Relaxed structures from a DFT study of interstitial H at the Si core of the basal 30° Shockley partial in SiC (P63mc)

They can include metastable forms and reference structures, such as a clean host or a free molecule. Learned potentials proposed many of the starting structures, and made any amorphous part.

The defect in the perfect supercell (C448HSi448, charge -1), relaxed in r2SCAN:
897
Lattice="18.6574 -20.1532 -1.5388 18.6574 20.1532 1.5388 0 0 12.3107" pbc="T T T"
Si 17.759 -17.627 0
C 17.765 -15.731 0.005
Si 15.993 -15.115 0.001
Si 21.316 -15.128 -0.01
C 15.989 -13.225 0
C 21.322 -13.229 0
Si 14.215 -12.596 0
Si 19.546 -12.6 -0.001
Si 24.875 -12.596 0
C 14.213 -10.7 0
C 19.545 -10.701 0
C 24.876 -10.7 0
Si 10.66 -10.078 0
Si 15.991 -10.078 0
Si 21.322 -10.079 0
Si 26.652 -10.078 0
C 10.66 -8.189 0
C 15.991 -8.188 0
C 21.322 -8.188 0
C 26.653 -8.188 0
Si 7.107 -7.559 0
Si 12.437 -7.558 0
Si 17.768 -7.559 0
Si 23.098 -7.559 0
Si 28.43 -7.558 0
C 7.11 -5.668 0
C 12.437 -5.663 0
C 17.768 -5.663 0
C 23.099 -5.663 0
C 28.429 -5.663 0
Si 5.332 -5.043 0
Si 10.66 -5.039 0
Si 15.991 -5.04 0
Si 21.322 -5.04 0
Si 26.653 -5.039 0
Si 31.985 -5.038 0
C 5.337 -3.164 0
C 10.661 -3.151 0
C 15.991 -3.151 0
C 21.322 -3.151 0
C 26.652 -3.151 0
C 31.983 -3.15 0
Si 3.56 -2.524 0
Si 8.882 -2.519 0
Si 14.214 -2.52 0
Si 19.545 -2.52 0
Si 24.876 -2.52 0
Si 30.209 -2.519 0
C 3.596 -0.656 0
C 8.886 -0.625 0
C 14.215 -0.625 0
C 19.545 -0.625 0
C 24.875 -0.625 0
C 30.206 -0.625 0
C 35.554 -0.617 0
Si 5.335 -0.006 0
Si 10.659 -0.001 0
Si 15.991 -0.001 0
Si 21.322 -0.001 0
Si 26.653 -0.001 0
Si 31.987 -0.001 0
C 18.655 -18.264 1.538
Si 20.438 -17.627 1.545
C 15.1 -15.739 1.539
C 20.429 -15.731 1.543
Si 18.656 -15.113 1.54
C 13.324 -13.226 1.539
C 18.655 -13.222 1.54
C 23.988 -13.224 1.54
Si 16.88 -12.596 1.539
Si 22.209 -12.599 1.537
C 11.548 -10.701 1.539
C 16.879 -10.7 1.539
C 22.21 -10.701 1.539
Si 13.325 -10.078 1.539
Si 18.657 -10.079 1.538
Si 23.987 -10.078 1.539
C 7.995 -8.19 1.539
C 13.325 -8.189 1.539
C 18.656 -8.188 1.539
C 23.987 -8.188 1.539
C 29.318 -8.189 1.539
Si 9.771 -7.558 1.539
Si 15.102 -7.558 1.539
Si 20.433 -7.559 1.539
Si 25.764 -7.558 1.539
C 9.773 -5.664 1.539
C 15.103 -5.663 1.539
C 20.433 -5.663 1.539
C 25.764 -5.663 1.539
C 31.095 -5.663 1.539
Si 7.994 -5.039 1.539
Si 13.325 -5.039 1.539
Si 18.656 -5.04 1.539
Si 23.987 -5.04 1.539
Si 29.319 -5.039 1.539
C 7.997 -3.152 1.539
C 13.326 -3.151 1.539
C 18.657 -3.151 1.539
C 23.987 -3.151 1.539
C 29.318 -3.151 1.539
Si 6.217 -2.519 1.538
Si 11.548 -2.519 1.539
Si 16.879 -2.52 1.539
Si 22.21 -2.52 1.539
Si 27.542 -2.519 1.539
Si 32.876 -2.517 1.538
C 6.226 -0.625 1.541
C 11.55 -0.625 1.539
C 16.88 -0.625 1.539
C 22.21 -0.625 1.539
C 27.54 -0.625 1.539
C 32.873 -0.624 1.539
Si 2.628 0.029 1.476
Si 7.995 -0.001 1.54
Si 13.325 -0.001 1.539
Si 18.656 -0.001 1.539
Si 23.987 -0.001 1.539
Si 29.319 -0.001 1.539
Si 34.66 -0.002 1.531
C 7.998 1.889 1.539
C 13.327 1.887 1.539
C 18.657 1.887 1.539
C 23.986 1.887 1.539
C 29.316 1.888 1.539
C 34.64 1.889 1.544
Si 4.445 2.526 1.547
Si 9.771 2.518 1.539
Si 15.102 2.518 1.539
Si 20.433 2.518 1.539
Si 25.764 2.518 1.539
Si 31.095 2.518 1.539
C 4.447 4.422 1.538
C 9.774 4.414 1.539
C 15.103 4.413 1.539
C 20.433 4.413 1.539
C 25.763 4.413 1.539
C 31.093 4.414 1.539
Si 7.994 5.036 1.539
Si 13.325 5.037 1.539
Si 18.656 5.037 1.539
Si 23.987 5.037 1.539
Si 29.319 5.037 1.539
C 7.996 6.927 1.539
C 13.326 6.926 1.539
C 18.656 6.925 1.539
C 23.987 6.925 1.539
C 29.317 6.926 1.539
Si 11.548 7.557 1.539
Si 16.879 7.557 1.539
Si 22.21 7.557 1.539
Si 27.541 7.557 1.539
C 11.549 9.452 1.539
C 16.879 9.45 1.539
C 22.21 9.45 1.539
C 27.54 9.451 1.539
Si 13.326 10.076 1.539
Si 18.656 10.076 1.539
Si 23.987 10.076 1.539
C 13.326 11.964 1.539
C 18.656 11.962 1.539
C 23.987 11.962 1.539
Si 15.103 12.597 1.539
Si 20.433 12.596 1.539
C 15.103 14.49 1.539
C 20.433 14.486 1.539
Si 18.657 15.116 1.539
C 18.657 16.997 1.539
Si 16.887 17.649 1.539
C 0.865 -0.657 1.575
C 2.689 1.923 1.58
Si 17.769 -17.636 3.076
C 17.766 -15.738 3.079
Si 15.991 -15.117 3.078
Si 21.319 -15.115 3.077
C 15.99 -13.226 3.078
C 21.322 -13.224 3.078
Si 14.215 -12.597 3.078
Si 19.545 -12.596 3.077
Si 24.875 -12.596 3.078
C 14.214 -10.701 3.078
C 19.545 -10.699 3.078
C 24.876 -10.7 3.078
Si 10.66 -10.078 3.078
Si 15.991 -10.078 3.078
Si 21.322 -10.078 3.077
Si 26.652 -10.078 3.078
C 10.66 -8.189 3.078
C 15.991 -8.188 3.078
C 21.322 -8.188 3.078
C 26.653 -8.188 3.078
Si 7.106 -7.557 3.078
Si 12.437 -7.558 3.078
Si 17.768 -7.558 3.077
Si 23.099 -7.558 3.077
Si 28.43 -7.558 3.078
C 7.106 -5.663 3.078
C 12.437 -5.663 3.078
C 17.768 -5.663 3.078
C 23.099 -5.663 3.078
C 28.429 -5.663 3.078
Si 5.327 -5.035 3.077
Si 10.66 -5.039 3.078
Si 15.991 -5.04 3.078
Si 21.322 -5.04 3.077
Si 26.653 -5.039 3.078
Si 31.984 -5.038 3.077
C 10.661 -3.151 3.078
C 15.991 -3.151 3.078
C 21.322 -3.151 3.078
C 26.652 -3.151 3.078
C 31.983 -3.15 3.077
C 5.328 -3.15 3.077
Si 3.548 -2.504 3.072
Si 8.882 -2.519 3.078
Si 14.214 -2.52 3.078
Si 19.545 -2.52 3.078
Si 24.876 -2.52 3.078
Si 30.208 -2.519 3.077
C 3.544 -0.617 3.062
C 8.887 -0.625 3.079
C 14.215 -0.625 3.078
C 19.545 -0.625 3.078
C 24.875 -0.625 3.078
C 30.205 -0.625 3.078
C 35.53 -0.625 3.082
Si 5.316 -0.002 3.073
Si 10.66 -0.001 3.078
Si 15.991 -0.001 3.078
Si 21.322 -0.001 3.078
Si 26.653 -0.001 3.078
Si 31.985 -0.001 3.076
C 5.338 1.889 3.081
C 10.662 1.888 3.078
C 15.992 1.887 3.078
C 21.322 1.887 3.078
C 26.651 1.887 3.078
C 31.979 1.888 3.079
Si 7.107 2.517 3.079
Si 12.437 2.518 3.078
Si 17.768 2.518 3.078
Si 23.099 2.518 3.078
Si 28.429 2.518 3.078
Si 33.758 2.517 3.078
C 7.109 4.414 3.078
C 12.438 4.413 3.078
C 17.768 4.413 3.078
C 23.098 4.413 3.078
C 28.428 4.413 3.078
Si 5.329 5.038 3.076
Si 10.66 5.037 3.078
Si 15.991 5.037 3.078
Si 21.322 5.037 3.078
Si 26.653 5.037 3.078
Si 31.984 5.037 3.078
C 10.661 6.926 3.078
C 15.991 6.925 3.078
C 21.322 6.925 3.078
C 26.652 6.926 3.078
Si 8.883 7.556 3.078
Si 14.214 7.557 3.078
Si 19.545 7.557 3.078
Si 24.875 7.557 3.078
Si 30.206 7.557 3.078
C 19.545 9.45 3.078
C 8.884 9.452 3.078
C 14.214 9.451 3.078
C 24.875 9.451 3.078
Si 10.66 10.076 3.078
Si 15.991 10.076 3.078
Si 21.322 10.076 3.078
Si 26.652 10.075 3.078
C 15.991 11.963 3.078
C 21.322 11.962 3.078
Si 12.438 12.596 3.078
Si 17.768 12.596 3.078
Si 23.098 12.596 3.078
C 17.767 14.486 3.078
C 23.099 14.487 3.078
Si 15.993 15.117 3.077
Si 21.321 15.116 3.078
C 15.992 17.003 3.077
C 21.321 16.997 3.077
Si 19.54 17.629 3.085
C 18.654 -18.264 4.616
Si 20.434 -17.637 4.616
C 15.1 -15.739 4.616
C 20.433 -15.738 4.616
Si 18.656 -15.118 4.616
C 13.325 -13.227 4.617
C 18.656 -13.225 4.616
C 23.988 -13.226 4.616
Si 16.88 -12.597 4.616
Si 22.21 -12.596 4.616
C 11.548 -10.701 4.617
C 16.879 -10.7 4.616
C 22.211 -10.699 4.616
Si 13.326 -10.078 4.617
Si 18.657 -10.078 4.617
Si 23.987 -10.078 4.616
C 7.995 -8.189 4.617
C 13.325 -8.189 4.617
C 18.656 -8.188 4.617
C 23.987 -8.188 4.616
C 29.318 -8.189 4.616
Si 9.771 -7.557 4.617
Si 15.102 -7.558 4.617
Si 20.433 -7.558 4.616
Si 25.764 -7.558 4.616
C 9.772 -5.663 4.617
C 15.102 -5.663 4.617
C 20.433 -5.663 4.616
C 25.764 -5.663 4.616
C 31.094 -5.663 4.616
Si 7.993 -5.037 4.616
Si 13.325 -5.039 4.617
Si 18.656 -5.04 4.616
Si 23.987 -5.04 4.616
Si 29.318 -5.039 4.616
C 7.994 -3.15 4.616
C 13.326 -3.151 4.617
C 18.657 -3.151 4.616
C 23.987 -3.15 4.616
C 29.317 -3.151 4.616
Si 6.214 -2.516 4.615
Si 11.548 -2.519 4.617
Si 16.88 -2.52 4.617
Si 22.21 -2.52 4.616
Si 27.541 -2.52 4.616
Si 32.872 -2.519 4.617
C 0.885 -0.625 4.621
C 6.217 -0.623 4.615
C 11.55 -0.625 4.617
C 16.88 -0.625 4.616
C 22.21 -0.625 4.616
C 27.54 -0.625 4.616
C 32.868 -0.625 4.618
Si 2.666 -0.002 4.605
Si 7.991 -0.001 4.616
Si 13.325 -0.001 4.617
Si 18.656 -0.001 4.616
Si 23.987 -0.001 4.616
Si 29.318 -0.001 4.616
Si 34.647 -0.001 4.616
C 2.663 1.89 4.622
C 7.999 1.888 4.618
C 13.327 1.887 4.616
C 18.657 1.887 4.616
C 23.986 1.887 4.616
C 29.315 1.888 4.617
C 34.645 1.889 4.617
Si 4.44 2.517 4.615
Si 9.772 2.518 4.617
Si 15.103 2.518 4.616
Si 20.433 2.518 4.616
Si 25.764 2.518 4.616
Si 31.094 2.518 4.617
C 4.441 4.415 4.616
C 9.773 4.414 4.617
C 15.103 4.413 4.617
C 20.433 4.413 4.616
C 25.763 4.413 4.616
C 31.093 4.414 4.617
Si 7.994 5.036 4.617
Si 13.326 5.037 4.617
Si 18.656 5.037 4.616
Si 23.987 5.037 4.616
Si 29.318 5.037 4.617
C 7.996 6.927 4.617
C 13.326 6.926 4.617
C 18.656 6.925 4.616
C 23.987 6.925 4.617
C 29.317 6.926 4.617
Si 11.549 7.557 4.617
Si 16.879 7.557 4.617
Si 22.21 7.557 4.616
Si 27.541 7.557 4.617
C 11.549 9.452 4.617
C 16.879 9.45 4.617
C 22.21 9.45 4.617
C 27.54 9.451 4.617
Si 13.326 10.076 4.617
Si 18.656 10.076 4.616
Si 23.987 10.076 4.617
C 13.326 11.964 4.617
C 18.656 11.962 4.617
C 23.987 11.963 4.617
Si 15.103 12.596 4.616
Si 20.433 12.596 4.617
C 15.102 14.489 4.616
C 20.433 14.487 4.617
Si 18.655 15.111 4.619
C 18.652 16.989 4.622
Si 16.881 17.634 4.617
Si 18.654 20.147 4.621
Si 17.769 -17.636 6.157
C 17.766 -15.738 6.154
Si 15.991 -15.117 6.155
Si 21.32 -15.115 6.156
C 15.99 -13.226 6.155
C 21.322 -13.224 6.154
Si 14.215 -12.597 6.155
Si 19.545 -12.596 6.155
Si 24.875 -12.596 6.155
C 14.214 -10.701 6.155
C 19.545 -10.699 6.155
C 24.876 -10.7 6.155
Si 10.66 -10.077 6.155
Si 15.991 -10.078 6.155
Si 21.322 -10.078 6.155
Si 26.652 -10.078 6.155
C 10.66 -8.189 6.155
C 15.991 -8.188 6.155
C 21.322 -8.188 6.155
C 26.653 -8.188 6.155
Si 7.106 -7.556 6.155
Si 12.437 -7.558 6.155
Si 17.768 -7.558 6.155
Si 23.099 -7.558 6.155
Si 28.43 -7.558 6.155
C 7.106 -5.663 6.155
C 12.437 -5.663 6.155
C 17.768 -5.663 6.155
C 23.099 -5.663 6.155
C 28.429 -5.663 6.155
Si 5.328 -5.036 6.155
Si 10.659 -5.039 6.155
Si 15.991 -5.04 6.155
Si 21.322 -5.04 6.155
Si 26.653 -5.039 6.155
Si 31.983 -5.039 6.155
C 5.329 -3.15 6.155
C 10.66 -3.151 6.155
C 15.991 -3.151 6.155
C 21.322 -3.151 6.155
C 26.652 -3.15 6.155
C 31.981 -3.151 6.155
Si 3.55 -2.514 6.155
Si 8.881 -2.518 6.155
Si 14.214 -2.52 6.155
Si 19.545 -2.52 6.155
Si 24.876 -2.52 6.155
Si 30.207 -2.519 6.155
C 3.551 -0.622 6.155
C 8.884 -0.625 6.155
C 14.215 -0.625 6.155
C 19.545 -0.625 6.155
C 24.875 -0.625 6.155
C 30.203 -0.625 6.155
C 35.534 -0.624 6.155
Si 0.002 -0.001 6.155
Si 5.326 -0.001 6.155
Si 10.659 -0.001 6.155
Si 15.991 -0.001 6.155
Si 21.322 -0.001 6.155
Si 26.653 -0.001 6.155
Si 31.982 -0.001 6.155
C 5.331 1.889 6.155
C 10.663 1.888 6.155
C 15.992 1.887 6.155
C 21.322 1.887 6.155
C 26.651 1.887 6.155
C 31.98 1.888 6.155
Si 7.105 2.517 6.155
Si 12.438 2.518 6.155
Si 17.768 2.518 6.155
Si 23.099 2.518 6.155
Si 28.429 2.518 6.155
Si 33.761 2.518 6.155
C 7.107 4.414 6.155
C 12.438 4.413 6.155
C 17.768 4.413 6.155
C 23.098 4.413 6.155
C 28.428 4.413 6.155
Si 5.327 5.036 6.155
Si 10.66 5.037 6.155
Si 15.991 5.037 6.155
Si 21.322 5.037 6.155
Si 26.652 5.037 6.155
Si 31.983 5.037 6.155
C 10.661 6.926 6.155
C 15.991 6.925 6.155
C 21.322 6.925 6.155
C 26.652 6.926 6.155
Si 8.883 7.557 6.155
Si 14.214 7.557 6.155
Si 19.545 7.557 6.155
Si 24.875 7.557 6.155
Si 30.206 7.557 6.155
C 19.545 9.45 6.155
C 8.884 9.452 6.155
C 14.214 9.451 6.155
C 24.875 9.451 6.155
Si 10.66 10.075 6.155
Si 15.991 10.075 6.155
Si 21.322 10.076 6.155
Si 26.652 10.076 6.155
C 15.99 11.962 6.155
C 21.322 11.963 6.155
Si 12.438 12.596 6.155
Si 17.767 12.594 6.156
Si 23.098 12.597 6.155
C 17.766 14.484 6.157
C 23.098 14.49 6.155
Si 15.991 15.114 6.156
Si 21.321 15.119 6.154
C 15.989 17.001 6.156
C 21.321 17.004 6.154
Si 19.544 17.634 6.155
C 18.655 -18.264 7.695
Si 20.438 -17.628 7.687
C 15.1 -15.739 7.693
C 20.429 -15.731 7.69
Si 18.656 -15.114 7.693
C 13.324 -13.226 7.694
C 18.655 -13.222 7.693
C 23.988 -13.224 7.693
Si 16.88 -12.596 7.694
Si 22.209 -12.599 7.696
C 11.548 -10.701 7.694
C 16.879 -10.7 7.694
C 22.21 -10.701 7.694
Si 13.326 -10.078 7.694
Si 18.657 -10.079 7.695
Si 23.987 -10.078 7.694
C 7.995 -8.189 7.694
C 13.325 -8.188 7.694
C 18.656 -8.188 7.694
C 23.987 -8.188 7.694
C 29.318 -8.189 7.694
Si 9.771 -7.557 7.694
Si 15.102 -7.558 7.694
Si 20.433 -7.559 7.694
Si 25.764 -7.558 7.694
C 9.772 -5.663 7.694
C 15.103 -5.663 7.694
C 20.433 -5.663 7.694
C 25.764 -5.663 7.694
C 31.094 -5.663 7.694
Si 7.993 -5.037 7.694
Si 13.325 -5.039 7.694
Si 18.656 -5.04 7.694
Si 23.987 -5.04 7.694
Si 29.318 -5.039 7.694
C 7.994 -3.15 7.694
C 13.326 -3.151 7.694
C 18.657 -3.151 7.694
C 23.987 -3.151 7.694
C 29.317 -3.151 7.694
Si 6.214 -2.516 7.695
Si 11.548 -2.519 7.694
Si 16.88 -2.52 7.694
Si 22.21 -2.52 7.694
Si 27.541 -2.52 7.694
Si 32.872 -2.519 7.694
C 0.885 -0.625 7.69
C 6.217 -0.623 7.696
C 11.55 -0.625 7.694
C 16.88 -0.625 7.694
C 22.21 -0.625 7.694
C 27.54 -0.625 7.694
C 32.868 -0.625 7.693
Si 2.666 -0.002 7.705
Si 7.991 -0.001 7.694
Si 13.325 -0.001 7.694
Si 18.656 -0.001 7.694
Si 23.987 -0.001 7.694
Si 29.318 -0.001 7.695
Si 34.647 -0.001 7.694
C 2.663 1.89 7.689
C 7.999 1.888 7.693
C 13.327 1.887 7.694
C 18.657 1.887 7.694
C 23.986 1.887 7.694
C 29.315 1.888 7.694
C 34.645 1.889 7.693
Si 4.44 2.517 7.695
Si 9.772 2.518 7.694
Si 15.103 2.518 7.694
Si 20.433 2.518 7.694
Si 25.764 2.518 7.694
Si 31.094 2.518 7.694
C 4.441 4.415 7.695
C 9.773 4.414 7.694
C 15.103 4.413 7.694
C 20.433 4.413 7.694
C 25.763 4.413 7.694
C 31.093 4.414 7.694
Si 7.994 5.036 7.694
Si 13.326 5.037 7.694
Si 18.656 5.037 7.694
Si 23.987 5.037 7.694
Si 29.318 5.037 7.694
C 7.996 6.927 7.694
C 13.326 6.926 7.694
C 18.656 6.925 7.694
C 23.987 6.925 7.694
C 29.317 6.926 7.694
Si 11.548 7.557 7.694
Si 16.879 7.557 7.694
Si 22.21 7.557 7.694
Si 27.541 7.557 7.694
C 11.549 9.452 7.694
C 16.879 9.45 7.694
C 22.21 9.45 7.694
C 27.54 9.452 7.694
Si 13.325 10.075 7.694
Si 18.657 10.075 7.694
Si 23.987 10.077 7.694
C 13.325 11.963 7.694
C 18.657 11.961 7.694
C 23.987 11.964 7.694
Si 15.102 12.595 7.694
Si 20.433 12.597 7.694
C 15.101 14.489 7.694
C 20.433 14.49 7.694
Si 18.655 15.114 7.694
C 18.654 17 7.694
Si 16.88 17.635 7.694
Si 17.759 -17.627 9.233
C 17.765 -15.731 9.228
Si 15.993 -15.115 9.232
Si 21.316 -15.128 9.242
C 15.989 -13.225 9.233
C 21.322 -13.229 9.233
Si 14.215 -12.596 9.233
Si 19.546 -12.6 9.234
Si 24.875 -12.596 9.233
C 14.213 -10.7 9.233
C 19.545 -10.701 9.233
C 24.876 -10.7 9.233
Si 10.66 -10.078 9.233
Si 15.991 -10.078 9.233
Si 21.322 -10.079 9.233
Si 26.652 -10.078 9.233
C 10.66 -8.189 9.233
C 15.991 -8.188 9.233
C 21.322 -8.188 9.233
C 26.653 -8.188 9.233
Si 7.106 -7.557 9.233
Si 12.437 -7.558 9.233
Si 17.768 -7.559 9.233
Si 23.098 -7.558 9.233
Si 28.43 -7.558 9.233
C 7.106 -5.663 9.233
C 12.437 -5.663 9.233
C 17.768 -5.663 9.233
C 23.099 -5.663 9.233
C 28.429 -5.663 9.233
Si 5.327 -5.035 9.234
Si 10.66 -5.039 9.233
Si 15.991 -5.04 9.233
Si 21.322 -5.04 9.233
Si 26.653 -5.039 9.233
Si 31.984 -5.038 9.233
C 10.661 -3.151 9.233
C 15.991 -3.151 9.233
C 21.322 -3.151 9.233
C 26.652 -3.151 9.233
C 31.983 -3.15 9.234
C 5.328 -3.15 9.234
Si 3.548 -2.504 9.238
Si 8.882 -2.519 9.233
Si 14.214 -2.52 9.233
Si 19.545 -2.52 9.233
Si 24.876 -2.52 9.233
Si 30.208 -2.519 9.233
C 3.544 -0.617 9.249
C 8.887 -0.625 9.232
C 14.215 -0.625 9.233
C 19.545 -0.625 9.233
C 24.875 -0.625 9.233
C 30.205 -0.625 9.233
C 35.53 -0.625 9.229
Si 5.316 -0.002 9.238
Si 10.66 -0.001 9.232
Si 15.991 -0.001 9.233
Si 21.322 -0.001 9.233
Si 26.653 -0.001 9.233
Si 31.985 -0.001 9.234
C 5.338 1.889 9.229
C 10.662 1.888 9.233
C 15.992 1.887 9.233
C 21.322 1.887 9.233
C 26.651 1.887 9.233
C 31.979 1.888 9.232
Si 7.107 2.517 9.231
Si 12.437 2.518 9.233
Si 17.768 2.518 9.233
Si 23.099 2.518 9.233
Si 28.429 2.518 9.233
Si 33.758 2.517 9.232
C 7.109 4.414 9.232
C 12.438 4.413 9.233
C 17.768 4.413 9.233
C 23.098 4.413 9.233
C 28.428 4.413 9.233
Si 5.329 5.038 9.234
Si 10.66 5.037 9.233
Si 15.991 5.037 9.233
Si 21.322 5.037 9.233
Si 26.653 5.037 9.233
Si 31.984 5.037 9.233
C 10.661 6.926 9.233
C 15.991 6.925 9.233
C 21.322 6.925 9.233
C 26.652 6.926 9.233
Si 8.883 7.556 9.233
Si 14.214 7.557 9.233
Si 19.545 7.557 9.233
Si 24.875 7.557 9.233
Si 30.206 7.557 9.233
C 19.545 9.45 9.233
C 8.884 9.452 9.233
C 14.214 9.451 9.233
C 24.875 9.451 9.233
Si 10.66 10.075 9.233
Si 15.991 10.075 9.233
Si 21.322 10.076 9.233
Si 26.652 10.076 9.233
C 15.99 11.962 9.233
C 21.322 11.963 9.233
Si 12.438 12.596 9.233
Si 17.767 12.594 9.232
Si 23.098 12.597 9.233
C 17.766 14.484 9.231
C 23.098 14.49 9.233
Si 15.991 15.114 9.233
Si 21.321 15.119 9.234
C 15.989 17.001 9.232
C 21.321 17.004 9.234
Si 19.544 17.634 9.233
C 0.866 -0.656 10.735
C 2.689 1.923 10.73
C 18.607 -18.23 10.772
Si 20.433 -17.72 10.772
C 20.433 -15.76 10.772
C 15.102 -15.738 10.772
Si 18.667 -15.128 10.772
C 13.325 -13.227 10.772
C 18.656 -13.229 10.772
C 23.989 -13.223 10.772
Si 16.882 -12.599 10.772
Si 22.208 -12.6 10.772
C 11.548 -10.701 10.772
C 16.879 -10.701 10.772
C 22.21 -10.701 10.772
Si 13.325 -10.078 10.772
Si 18.657 -10.079 10.772
Si 23.986 -10.079 10.772
C 7.995 -8.19 10.771
C 13.325 -8.189 10.772
C 18.656 -8.188 10.772
C 23.987 -8.188 10.772
C 29.318 -8.189 10.772
Si 9.771 -7.558 10.772
Si 15.102 -7.558 10.772
Si 20.433 -7.559 10.772
Si 25.764 -7.558 10.772
C 9.773 -5.664 10.772
C 15.103 -5.663 10.772
C 20.433 -5.663 10.772
C 25.764 -5.663 10.772
C 31.095 -5.663 10.772
Si 7.994 -5.039 10.772
Si 13.325 -5.039 10.772
Si 18.656 -5.04 10.772
Si 23.987 -5.04 10.772
Si 29.319 -5.039 10.772
C 7.997 -3.152 10.772
C 13.326 -3.151 10.772
C 18.657 -3.151 10.772
C 23.987 -3.151 10.772
C 29.318 -3.151 10.772
Si 6.217 -2.519 10.772
Si 11.548 -2.519 10.772
Si 16.879 -2.52 10.772
Si 22.21 -2.52 10.772
Si 27.542 -2.52 10.772
Si 32.876 -2.517 10.772
C 6.226 -0.625 10.769
C 11.55 -0.625 10.772
C 16.88 -0.625 10.772
C 22.21 -0.625 10.772
C 27.54 -0.625 10.772
C 32.873 -0.624 10.772
Si 2.628 0.029 10.834
Si 7.995 -0.001 10.77
Si 13.325 -0.001 10.772
Si 18.656 -0.001 10.772
Si 23.987 -0.001 10.772
Si 29.319 -0.001 10.772
Si 34.66 -0.002 10.78
C 7.998 1.888 10.772
C 13.327 1.887 10.772
C 18.657 1.887 10.772
C 23.986 1.887 10.772
C 29.316 1.888 10.772
C 34.64 1.889 10.767
Si 4.445 2.526 10.764
Si 9.771 2.518 10.772
Si 15.102 2.518 10.772
Si 20.433 2.518 10.772
Si 25.764 2.518 10.772
Si 31.095 2.518 10.772
C 4.447 4.422 10.772
C 9.774 4.414 10.772
C 15.103 4.413 10.772
C 20.433 4.413 10.772
C 25.763 4.413 10.772
C 31.093 4.414 10.772
Si 7.994 5.036 10.772
Si 13.325 5.037 10.772
Si 18.656 5.037 10.772
Si 23.987 5.037 10.772
Si 29.319 5.037 10.772
C 7.996 6.927 10.772
C 13.326 6.926 10.772
C 18.656 6.925 10.772
C 23.987 6.925 10.772
C 29.317 6.926 10.772
Si 11.548 7.557 10.772
Si 16.879 7.557 10.772
Si 22.21 7.557 10.772
Si 27.541 7.557 10.772
C 11.549 9.452 10.772
C 16.879 9.45 10.772
C 22.21 9.45 10.772
C 27.541 9.451 10.771
Si 13.326 10.076 10.772
Si 18.656 10.076 10.772
Si 23.987 10.076 10.772
C 13.326 11.964 10.772
C 18.656 11.962 10.772
C 23.987 11.963 10.771
Si 15.103 12.596 10.772
Si 20.433 12.596 10.771
C 15.102 14.489 10.772
C 20.433 14.487 10.771
Si 18.655 15.111 10.769
C 18.652 16.989 10.766
Si 16.881 17.634 10.771
Si 18.654 20.147 10.767
Si 0.073 0.029 12.311
H 1.776 0.648 12.311
C 5.33 1.889 12.311
C 10.662 1.888 12.311
C 15.992 1.887 12.311
C 21.322 1.887 12.311
C 26.651 1.888 12.311
C 31.981 1.888 12.311
Si 7.103 2.517 12.311
Si 12.437 2.518 12.311
Si 17.768 2.518 12.311
Si 23.099 2.518 12.311
Si 28.43 2.518 12.311
Si 33.762 2.517 12.311
C 7.11 4.415 12.311
C 12.438 4.413 12.311
C 17.768 4.413 12.311
C 23.098 4.413 12.311
C 28.428 4.413 12.311
Si 5.33 5.04 12.311
Si 10.66 5.037 12.311
Si 15.991 5.037 12.311
Si 21.322 5.037 12.311
Si 26.653 5.037 12.311
Si 31.985 5.036 12.311
C 10.661 6.926 12.311
C 15.991 6.925 12.311
C 21.322 6.925 12.31
C 26.652 6.926 12.311
Si 8.883 7.556 12.311
Si 14.214 7.557 12.311
Si 19.545 7.557 12.311
Si 24.875 7.557 12.31
Si 30.207 7.557 12.311
C 19.545 9.45 12.311
C 8.884 9.452 12.311
C 14.214 9.451 12.311
C 24.875 9.451 12.31
Si 10.66 10.075 12.311
Si 15.991 10.076 12.311
Si 21.322 10.076 12.311
Si 26.652 10.075 12.31
C 15.991 11.963 12.311
C 21.322 11.962 12.31
Si 12.438 12.596 12.311
Si 17.768 12.595 12.311
Si 23.098 12.596 12.31
C 17.767 14.486 12.31
C 23.099 14.487 12.31
Si 15.993 15.117 12.311
Si 21.321 15.116 12.31
C 15.992 17.003 12.312
C 21.321 16.997 12.311
Si 19.541 17.629 12.303
